Relaxed structures: HfTi3P2

Films of HfTi3P2 with (100) faces were cut to different thicknesses. Each has the bulk's composition, and bare surfaces. The in-plane lattice was held at the bulk's, and all atoms relaxed.

The (100) surface of HfTi3P2 (I4mm), 3.6 Å film, relaxed in r2SCAN:
12
Lattice="14.0739 0 0 0 3.6222 0 0 0 14.7944" pbc="T T F"
Ti 4.657 0 6.315
Ti 11.461 0 6.448
P 13.302 1.811 6.489
Hf 6.987 1.811 6.584
P 9.756 1.811 6.727
Ti 1.795 1.811 6.831
Ti 8.832 0 7.964
P 2.719 0 8.067
Hf 14.024 0 8.21
P 6.265 0 8.305
Ti 4.424 1.811 8.346
Ti 11.694 1.811 8.48

The (100) surface of HfTi3P2 (I4mm), 3.6 Å film, relaxed in PBEsol:
12
Lattice="13.9777 0 0 0 3.5888 0 0 0 14.7944" pbc="T T F"
Ti 4.563 0 6.395
Ti 11.398 0 6.365
P 13.215 1.794 6.46
Hf 6.924 1.794 6.633
P 9.684 1.794 6.623
Ti 1.845 1.794 6.851
Ti 8.834 0 7.943
P 2.696 0 8.172
Hf 13.913 0 8.161
P 6.226 0 8.334
Ti 4.409 1.794 8.43
Ti 11.552 1.794 8.399

The (100) surface of HfTi3P2 (I4mm), 5.4 Å film, relaxed in r2SCAN:
18
Lattice="14.0739 0 0 0 3.6222 0 0 0 16.5888" pbc="T T F"
Ti 4.456 0 6.278
Ti 11.505 0 6.319
P 13.385 1.811 6.488
Hf 7.003 1.811 6.593
P 9.641 1.811 6.564
Ti 1.972 1.811 6.751
Hf 0.003 0 8.294
P 2.682 0 8.294
P 6.274 0 8.294
Ti 8.948 0 8.294
Ti 4.46 1.811 8.294
Ti 11.508 1.811 8.294
Ti 1.972 1.811 9.837
Hf 7.003 1.811 9.996
P 9.641 1.811 10.025
P 13.385 1.811 10.1
Ti 4.456 0 10.311
Ti 11.505 0 10.27

The (100) surface of HfTi3P2 (I4mm), 5.4 Å film, relaxed in PBEsol:
18
Lattice="13.9777 0 0 0 3.5888 0 0 0 16.5888" pbc="T T F"
Ti 11.422 0 6.334
Ti 4.451 0 6.419
P 13.282 1.794 6.486
Hf 6.971 1.794 6.613
P 9.586 1.794 6.583
Ti 1.919 1.794 6.802
P 2.618 0 8.294
P 6.286 0 8.294
Ti 8.916 0 8.294
Hf 13.939 0 8.294
Ti 4.439 1.794 8.294
Ti 11.433 1.794 8.294
Ti 1.919 1.794 9.787
Hf 6.971 1.794 9.976
P 9.586 1.794 10.006
P 13.282 1.794 10.103
Ti 4.451 0 10.17
Ti 11.422 0 10.255

The (100) surface of HfTi3P2 (I4mm), 7.2 Å film, relaxed in r2SCAN:
24
Lattice="14.0739 0 0 0 3.6222 0 0 0 18.3832" pbc="T T F"
Ti 4.448 0 6.334
Ti 11.515 0 6.292
P 9.629 1.811 6.527
P 13.41 1.811 6.457
Hf 7.033 1.811 6.572
Ti 1.935 1.811 6.753
Ti 11.506 1.811 8.206
P 2.636 0 8.306
P 6.308 0 8.269
Ti 9.001 0 8.266
Hf 14.048 0 8.274
Ti 4.45 1.811 8.252
Ti 11.487 0 10.132
Ti 1.964 1.811 10.117
Hf 7.011 1.811 10.11
P 9.673 1.811 10.077
P 13.345 1.811 10.115
Ti 4.469 0 10.177
Ti 8.972 0 11.63
Hf 14.07 0 11.811
P 2.592 0 11.856
P 6.373 0 11.926
Ti 11.485 1.811 12.049
Ti 4.478 1.811 12.091

The (100) surface of HfTi3P2 (I4mm), 7.2 Å film, relaxed in PBEsol:
24
Lattice="13.9777 0 0 0 3.5888 0 0 0 18.3832" pbc="T T F"
Ti 11.432 0 6.307
Ti 4.424 0 6.382
P 13.305 1.794 6.471
Hf 6.988 1.794 6.6
P 9.573 1.794 6.551
Ti 1.917 1.794 6.79
Ti 11.429 1.794 8.228
P 2.614 0 8.322
P 6.271 0 8.279
Ti 8.942 0 8.275
Hf 13.945 0 8.277
Ti 4.422 1.794 8.261
Ti 11.411 0 10.122
Ti 1.953 1.794 10.108
Hf 6.956 1.794 10.106
P 9.603 1.794 10.061
P 13.26 1.794 10.105
Ti 4.44 0 10.155
Ti 8.906 0 11.593
Hf -0.001 0 11.784
P 2.584 0 11.833
P 6.316 0 11.912
Ti 11.413 1.794 12.002
Ti 4.443 1.794 12.076
